Relaxed structures from a DFT study of Al(NMe2)3 adsorbed on hydroxylated monoclinic HfO2(-111), with 2.3 terminal OH and 2.3 bridging OH per nm²

They can include metastable forms and reference structures, such as a clean host or a free molecule. Learned potentials proposed many of the starting structures, and made any amorphous part.

A slab (AlC6H30Hf36N3O78), relaxed in r2SCAN+rVV10 with the first 45 atoms held:
154
Lattice="11.8704 0 0 -4.9449 11.0328 0 0 0 35" pbc="T T F"
H 5.751 0.775 5.004
H 0.148 4.439 5
H 6.411 8.122 5.001
O 6.536 0.742 5.556
O 0.933 4.409 5.553
O 7.196 8.091 5.554
H 7.313 2.317 5.789
H 1.708 5.995 5.787
H -3.897 9.674 5.787
O 7.827 3.063 6.194
O 2.221 6.74 6.193
O -3.384 10.418 6.194
O 10.59 0.437 6.717
O 4.985 4.115 6.717
O -0.62 7.793 6.717
O 4.18 0.523 6.891
O -1.425 4.201 6.891
O 4.84 7.878 6.891
O 1.743 1.992 7.309
Hf 9.5 2.307 7.263
O 8.008 5.67 7.308
Hf 3.895 5.984 7.263
O 2.403 9.348 7.307
Hf -1.71 9.662 7.263
Hf 6.26 0.164 7.485
O 8.253 0.694 7.528
Hf 3.756 2.563 7.468
Hf 0.655 3.841 7.484
O 2.648 4.372 7.528
Hf -1.849 6.241 7.467
Hf 6.92 7.519 7.484
O -2.957 8.05 7.527
Hf 4.416 9.918 7.467
Hf 0.508 0.409 7.787
Hf 6.774 4.087 7.787
Hf 1.168 7.764 7.787
O 5.817 2.115 8.188
O 0.213 5.793 8.187
O 6.478 9.47 8.187
O -0.555 2.245 8.378
O 5.71 5.923 8.378
O 0.104 9.6 8.378
O 8.502 3.201 8.729
O 2.897 6.879 8.728
O -2.708 10.556 8.728
O 3.699 2.766 9.43
O -1.908 6.451 9.439
O 4.368 10.121 9.435
O 6.612 0.146 9.793
O 1.005 3.833 9.787
O 7.286 7.511 9.805
O 0.208 0.29 9.945
O 6.469 3.978 9.933
O 0.863 7.661 9.95
Hf 5.496 1.975 10.288
Hf -0.131 5.67 10.326
Hf 6.156 9.328 10.29
Hf -0.266 2.281 10.535
Hf 6 5.963 10.535
O 4.22 0.418 10.602
O -1.388 4.082 10.603
O 4.883 7.772 10.603
Hf 0.384 9.64 10.603
O 9.629 1.668 10.678
Hf 8.512 3.478 10.745
O 4.022 5.368 10.673
Hf 2.898 7.179 10.745
O -1.591 9.038 10.703
Hf -2.683 10.861 10.748
Hf 8.358 0.113 10.984
Hf 2.755 3.808 10.963
Hf -2.806 7.442 11.02
O 1.768 1.804 11.336
O 8.034 5.455 11.347
O 2.434 9.158 11.35
O 7.226 1.945 11.504
O 1.628 5.635 11.508
O -3.966 9.305 11.543
O 4.563 3.015 11.832
O -1.073 6.637 11.893
O 5.215 10.327 11.86
O -0.278 2.556 12.565
O 6.003 6.25 12.568
O 0.371 9.916 12.622
O 8.787 3.494 12.901
O 3.206 7.197 12.901
O -2.394 10.934 12.938
O 2.428 3.686 13.045
O 8.043 -0.001 13.078
O -3.209 7.301 13.127
Hf 1.468 1.707 13.485
Hf 7.754 5.34 13.464
Hf 2.094 9.053 13.484
Hf -3.608 9.304 13.683
O 5.589 1.422 13.809
Hf 7.582 1.922 13.812
Hf 4.501 3.238 13.783
O -0.008 5.062 13.832
Hf 1.971 5.603 13.787
Hf 5.148 10.567 13.815
O 6.286 8.741 13.855
O 0.245 0.092 13.978
Hf -1.266 3.452 14.043
O 6.515 3.792 14.047
Hf -1.128 6.877 13.995
Hf 4.973 7.162 14.002
O 0.915 7.443 13.982
Hf -0.651 10.886 14.224
O -1.578 8.936 14.297
O 9.669 1.559 14.419
O 4.071 5.273 14.424
O 3.253 1.762 14.532
O 9.48 5.254 14.553
O 3.917 9.021 14.552
O 0.408 2.684 15.095
O 1.169 10.097 15.071
O 6.621 6.347 15.162
H 0.948 3.431 15.483
H 1.68 10.834 15.495
O 1.784 4.869 15.699
H 6.36 5.608 15.724
O -3.652 8.682 15.731
O 7.349 1.366 15.764
H 7.539 8.018 15.92
H 1.539 0.256 16.135
H 2.62 4.794 16.166
H 8.17 1.32 16.261
H 0.766 8.36 16.332
N -1.009 7.186 16.359
N -1.402 10.571 16.447
H 1.016 6.646 16.709
Al -2.1 8.747 16.661
C 2.377 0.385 16.823
H 2.651 1.442 16.813
H -0.879 5.141 16.908
H -2.526 5.809 16.924
C 0.357 7.502 16.857
C -1.483 6.028 17.146
H 4.93 0.901 17.322
H 0.498 10.245 17.358
C -0.363 10.902 17.451
H 2.03 0.115 17.826
H 0.336 7.718 17.932
H 7.147 9.098 17.885
H -1.388 6.216 18.22
N -2.724 8.651 18.383
H -0.773 10.807 18.463
C 7.767 8.868 18.754
H 7.328 7.989 19.257
H -0.875 8.348 19.349
H -4.213 9.711 19.459
C -1.937 8.458 19.575
H -2.244 7.561 20.142
H -2.029 9.309 20.273

A slab (AlC6H30Hf36N3O78), relaxed in r2SCAN+rVV10 with the first 45 atoms held:
154
Lattice="11.8704 0 0 -4.9449 11.0328 0 0 0 35" pbc="T T F"
H 5.751 0.775 5.004
H 0.148 4.439 5
H 6.411 8.122 5.001
O 6.536 0.742 5.556
O 0.933 4.409 5.553
O 7.196 8.091 5.554
H 7.313 2.317 5.789
H 1.708 5.995 5.787
H -3.897 9.674 5.787
O 7.827 3.063 6.194
O 2.221 6.74 6.193
O -3.384 10.418 6.194
O 10.59 0.437 6.717
O 4.985 4.115 6.717
O -0.62 7.793 6.717
O 4.18 0.523 6.891
O -1.425 4.201 6.891
O 4.84 7.878 6.891
O 1.743 1.992 7.309
Hf 9.5 2.307 7.263
O 8.008 5.67 7.308
Hf 3.895 5.984 7.263
O 2.403 9.348 7.307
Hf -1.71 9.662 7.263
Hf 6.26 0.164 7.485
O 8.253 0.694 7.528
Hf 3.756 2.563 7.468
Hf 0.655 3.841 7.484
O 2.648 4.372 7.528
Hf -1.849 6.241 7.467
Hf 6.92 7.519 7.484
O -2.957 8.05 7.527
Hf 4.416 9.918 7.467
Hf 0.508 0.409 7.787
Hf 6.774 4.087 7.787
Hf 1.168 7.764 7.787
O 5.817 2.115 8.188
O 0.213 5.793 8.187
O 6.478 9.47 8.187
O -0.555 2.245 8.378
O 5.71 5.923 8.378
O 0.104 9.6 8.378
O 8.502 3.201 8.729
O 2.897 6.879 8.728
O -2.708 10.556 8.728
O 3.707 2.767 9.435
O -1.907 6.439 9.428
O 4.355 10.127 9.439
O 6.629 0.159 9.806
O 1.003 3.821 9.793
O 7.272 7.506 9.787
O 0.202 0.307 9.949
O 6.474 3.967 9.944
O 0.866 7.658 9.935
Hf 5.496 1.973 10.289
Hf -0.11 5.652 10.287
Hf 6.136 9.348 10.324
Hf 5.999 5.957 10.535
Hf 0.396 9.642 10.536
O 4.222 0.418 10.594
Hf -0.279 2.282 10.607
O -1.384 4.092 10.614
O 4.879 7.759 10.601
O 9.614 1.681 10.698
Hf 8.527 3.501 10.748
O 4.024 5.346 10.675
Hf 2.908 7.161 10.747
O -1.581 9.045 10.674
Hf -2.705 10.858 10.745
Hf 8.405 0.083 11.026
Hf 2.752 3.793 10.978
Hf -2.849 7.486 10.961
O 8.038 5.472 11.341
O 1.765 1.806 11.351
O 2.43 9.139 11.357
O 1.622 5.622 11.497
O -3.974 9.315 11.504
O 7.238 1.953 11.552
O -1.048 6.687 11.827
O 4.553 2.971 11.857
O 5.198 10.318 11.888
O -0.322 2.522 12.639
O 5.991 6.229 12.563
O 0.396 9.944 12.565
O 3.198 7.162 12.896
O -2.392 10.882 12.899
O 8.827 3.553 12.95
O -3.181 7.364 13.041
O 2.434 3.676 13.072
O 3.089 11.006 13.145
Hf 1.437 1.69 13.482
Hf 7.737 5.386 13.484
Hf 2.135 9.014 13.479
Hf 7.591 1.963 13.693
Hf 4.479 3.217 13.809
O -0.013 5.098 13.809
Hf 1.983 5.602 13.8
Hf -1.103 6.927 13.777
O 6.261 8.735 13.816
Hf -3.623 9.285 13.781
O 5.623 1.413 13.877
O 0.259 0.085 13.984
O 6.509 3.781 13.984
Hf 5.001 7.124 14.04
O 0.906 7.461 13.975
Hf 5.151 10.526 14.001
Hf -0.616 10.831 14.023
Hf -1.297 3.554 14.23
O 4.071 5.234 14.416
O -1.531 8.951 14.397
O 9.59 1.584 14.477
O -2.349 5.444 14.521
O 3.88 8.925 14.545
O 3.259 1.664 14.555
O 0.522 2.741 15.065
O 6.685 6.367 15.093
O 1.068 10.02 15.11
H 1.039 3.469 15.491
H 7.22 7.118 15.478
H 1.631 10.705 15.503
O -3.819 8.571 15.697
O 7.535 1.465 15.798
O 1.76 5.059 15.751
H 7.898 4.005 16.178
H -2.987 8.5 16.174
H 0.091 1.007 16.342
H 2.58 5.035 16.252
N 5.281 10.8 16.299
H 6.826 1.704 16.401
Al 9.242 1.452 16.514
N 9.912 3.312 16.468
H 8.995 5.2 16.849
H -4.576 10.359 16.825
C 11.537 0.161 16.879
C 8.739 4.138 16.861
H 3.76 9.435 16.885
H -0.438 4.709 17.019
H 5.417 8.804 16.995
C 4.787 9.693 17.137
H -0.059 3.028 17.402
C -0.864 3.758 17.363
H 6.917 0.173 17.811
H 11.414 0.43 17.938
H 8.405 3.854 17.864
H 4.826 9.968 18.196
N 8.657 1.289 18.275
H -1.242 3.918 18.376
C 7.479 0.554 18.669
H 10.37 2.072 19.22
H 6.786 1.163 19.277
H 2.779 10.701 19.284
C 9.42 1.597 19.46
H 9.655 0.69 20.049
H 8.878 2.273 20.147

A slab (AlC6H30Hf36N3O78), relaxed in r2SCAN+rVV10 with the first 45 atoms held:
154
Lattice="11.8704 0 0 -4.9449 11.0328 0 0 0 35" pbc="T T F"
H 5.751 0.775 5.004
H 0.148 4.439 5
H 6.411 8.122 5.001
O 6.536 0.742 5.556
O 0.933 4.409 5.553
O 7.196 8.091 5.554
H 7.313 2.317 5.789
H 1.708 5.995 5.787
H -3.897 9.674 5.787
O 7.827 3.063 6.194
O 2.221 6.74 6.193
O -3.384 10.418 6.194
O 10.59 0.437 6.717
O 4.985 4.115 6.717
O -0.62 7.793 6.717
O 4.18 0.523 6.891
O -1.425 4.201 6.891
O 4.84 7.878 6.891
O 1.743 1.992 7.309
Hf 9.5 2.307 7.263
O 8.008 5.67 7.308
Hf 3.895 5.984 7.263
O 2.403 9.348 7.307
Hf -1.71 9.662 7.263
Hf 6.26 0.164 7.485
O 8.253 0.694 7.528
Hf 3.756 2.563 7.468
Hf 0.655 3.841 7.484
O 2.648 4.372 7.528
Hf -1.849 6.241 7.467
Hf 6.92 7.519 7.484
O -2.957 8.05 7.527
Hf 4.416 9.918 7.467
Hf 0.508 0.409 7.787
Hf 6.774 4.087 7.787
Hf 1.168 7.764 7.787
O 5.817 2.115 8.188
O 0.213 5.793 8.187
O 6.478 9.47 8.187
O -0.555 2.245 8.378
O 5.71 5.923 8.378
O 0.104 9.6 8.378
O 8.502 3.201 8.729
O 2.897 6.879 8.728
O -2.708 10.556 8.728
O 3.707 2.767 9.436
O -1.906 6.443 9.429
O 4.357 10.128 9.439
O 6.626 0.156 9.805
O 1.007 3.824 9.793
O 7.27 7.51 9.787
O 6.473 3.968 9.945
O 0.864 7.656 9.933
O 0.203 0.306 9.95
Hf 5.495 1.973 10.291
Hf -0.109 5.653 10.288
Hf 6.135 9.348 10.326
Hf 5.999 5.959 10.535
Hf 0.395 9.64 10.535
O 4.223 0.417 10.602
Hf -0.276 2.285 10.603
O -1.385 4.096 10.602
O 4.877 7.759 10.603
O 9.619 1.683 10.703
Hf 8.527 3.506 10.749
O 4.023 5.346 10.678
Hf 2.907 7.156 10.744
O -1.583 9.045 10.674
Hf -2.707 10.856 10.744
Hf 8.405 0.086 11.02
Hf 2.753 3.791 10.984
Hf -2.85 7.485 10.963
O 1.774 1.802 11.35
O 8.034 5.481 11.337
O 2.429 9.132 11.347
O 7.244 1.949 11.544
O 1.621 5.623 11.504
O -3.977 9.312 11.508
O -1.042 6.692 11.831
O 4.554 2.972 11.86
O 5.193 10.315 11.893
O -0.29 2.561 12.623
O 5.987 6.233 12.565
O 0.399 9.928 12.568
O 8.817 3.578 12.938
O 3.182 7.172 12.901
O -2.399 10.875 12.901
O -3.176 7.363 13.045
O 2.438 3.677 13.078
O 3.058 10.979 13.127
Hf 1.433 1.698 13.484
Hf 7.733 5.385 13.485
Hf 2.148 9.017 13.464
Hf 7.602 1.948 13.684
Hf 4.488 3.212 13.815
O -0.017 5.1 13.81
Hf 1.977 5.6 13.812
Hf -1.104 6.915 13.783
O 6.258 8.74 13.831
Hf -3.633 9.281 13.786
O 5.625 1.386 13.855
O 0.256 0.088 13.98
O 6.51 3.769 13.978
Hf 4.999 7.129 14.042
O 0.91 7.47 14.047
Hf 5.138 10.555 13.995
Hf -0.632 10.839 14.002
Hf -1.311 3.532 14.225
O 9.632 1.581 14.301
O 4.064 5.237 14.419
O -1.534 8.951 14.424
O -2.353 5.44 14.533
O 3.257 1.666 14.552
O 3.875 8.931 14.553
O 0.509 2.742 15.071
O 6.674 6.362 15.095
O 1.016 10.025 15.162
H 1.02 3.479 15.495
H 7.213 7.11 15.482
O 7.559 1.325 15.73
O -3.822 8.548 15.699
H 0.756 9.285 15.724
O 1.744 5.044 15.764
H 6.878 0.662 15.92
H 7.803 3.929 16.134
H -2.986 8.472 16.167
H 0.106 1.01 16.331
H 2.565 4.998 16.261
N 9.808 3.216 16.448
N 5.261 10.862 16.357
Al 9.113 1.39 16.657
H -4.582 10.329 16.707
C 8.64 4.06 16.823
H 8.911 5.117 16.816
C 11.57 0.15 16.855
H 5.395 8.818 16.905
H 3.747 9.482 16.923
C 4.79 9.702 17.144
H -0.684 4.582 17.33
H -0.162 2.896 17.36
C -1.026 3.548 17.454
H 8.291 3.787 17.825
H 11.549 0.366 17.93
H 6.489 1.738 17.881
H 4.885 9.891 18.217
N 8.489 1.291 18.379
H -1.436 3.447 18.465
C 7.108 1.501 18.749
H 6.67 0.617 19.244
H 10.336 0.981 19.347
H 6.995 2.338 19.462
C 9.274 1.09 19.572
H 8.965 0.19 20.132
H 9.18 1.937 20.275

A slab (H12Hf36O78), relaxed in r2SCAN+rVV10 with the first 45 atoms held:
126
Lattice="11.8704 0 0 -4.9449 11.0328 0 0 0 28" pbc="T T F"
H 5.751 0.775 5.004
H 0.148 4.439 5
H 6.411 8.122 5.001
O 6.536 0.742 5.556
O 0.933 4.409 5.553
O 7.196 8.091 5.554
H 7.313 2.317 5.789
H 1.708 5.995 5.787
H -3.897 9.674 5.787
O 7.827 3.063 6.194
O 2.221 6.74 6.193
O -3.384 10.418 6.194
O 10.59 0.437 6.717
O 4.985 4.115 6.717
O -0.62 7.793 6.717
O 4.18 0.523 6.891
O -1.425 4.201 6.891
O 4.84 7.878 6.891
O 1.743 1.992 7.309
Hf 9.5 2.307 7.263
O 8.008 5.67 7.308
Hf 3.895 5.984 7.263
O 2.403 9.348 7.307
Hf -1.71 9.662 7.263
Hf 6.26 0.164 7.485
O 8.253 0.694 7.528
Hf 3.756 2.563 7.468
Hf 0.655 3.841 7.484
O 2.648 4.372 7.528
Hf -1.849 6.241 7.467
Hf 6.92 7.519 7.484
O -2.957 8.05 7.527
Hf 4.416 9.918 7.467
Hf 0.508 0.409 7.787
Hf 6.774 4.087 7.787
Hf 1.168 7.764 7.787
O 5.817 2.115 8.188
O 0.213 5.793 8.187
O 6.478 9.47 8.187
O -0.555 2.245 8.378
O 5.71 5.923 8.378
O 0.104 9.6 8.378
O 8.502 3.201 8.729
O 2.897 6.879 8.728
O -2.708 10.556 8.728
O 3.708 2.785 9.428
O -1.912 6.452 9.435
O 4.372 10.134 9.443
O 6.623 0.14 9.8
O 1.007 3.839 9.773
O 7.287 7.524 9.805
O 0.201 0.29 9.949
O 6.471 3.979 9.938
O 0.862 7.663 9.946
Hf 5.498 1.974 10.29
Hf -0.113 5.655 10.283
Hf 6.155 9.335 10.299
Hf -0.268 2.284 10.537
Hf 5.999 5.965 10.542
O 4.221 0.416 10.559
O -1.388 4.084 10.592
O 4.881 7.771 10.57
Hf 0.378 9.642 10.597
O 9.633 1.659 10.71
O 4.037 5.372 10.704
O -1.599 9.036 10.691
Hf -2.689 10.87 10.738
Hf 8.511 3.478 10.755
Hf 2.902 7.187 10.757
Hf 8.353 0.102 11.005
Hf 2.76 3.814 10.965
Hf -2.848 7.469 11.01
O 1.77 1.827 11.314
O 8.028 5.455 11.353
O 2.418 9.152 11.376
O 7.228 1.943 11.512
O 1.631 5.641 11.492
O -3.969 9.319 11.578
O 4.556 2.995 11.835
O -1.076 6.642 11.836
O 5.194 10.257 11.894
O -0.264 2.578 12.558
O 6.035 6.346 12.573
O 0.369 9.94 12.621
O -2.338 10.956 12.838
O 8.8 3.507 12.923
O 3.224 7.209 12.922
O 2.451 3.696 13.054
O -3.224 7.309 13.116
O 3.087 11.024 13.102
Hf 1.496 1.723 13.463
Hf 7.768 5.359 13.489
Hf 2.089 9.058 13.523
O 0.241 0.144 13.83
O 5.565 1.392 13.823
Hf 7.563 1.91 13.825
Hf 4.504 3.222 13.793
O 0.024 5.032 13.751
Hf 2.006 5.615 13.809
Hf -1.098 6.83 13.791
Hf -3.518 9.38 13.752
Hf 5.175 10.578 13.84
Hf -1.251 3.447 14.041
O 6.512 3.782 14.009
O 0.918 7.429 14.002
Hf 5.022 7.176 14.052
O 6.404 8.793 14.14
O -1.499 8.792 14.159
Hf -0.714 10.826 14.194
O 9.679 1.551 14.423
O 4.09 5.289 14.436
O 3.934 9.02 14.546
O 3.249 1.767 14.569
O -2.336 5.291 14.576
O 0.432 2.68 15.098
O 6.636 6.264 15.146
O 1.051 10.054 15.142
O -2.587 10.42 15.44
H 0.951 3.432 15.491
H 1.565 10.791 15.554
O 1.728 4.98 15.726
H 6.358 5.518 15.689
O 7.333 1.367 15.77
H 1.924 0.133 15.869
H 8.144 1.316 16.282
H 2.517 4.942 16.272
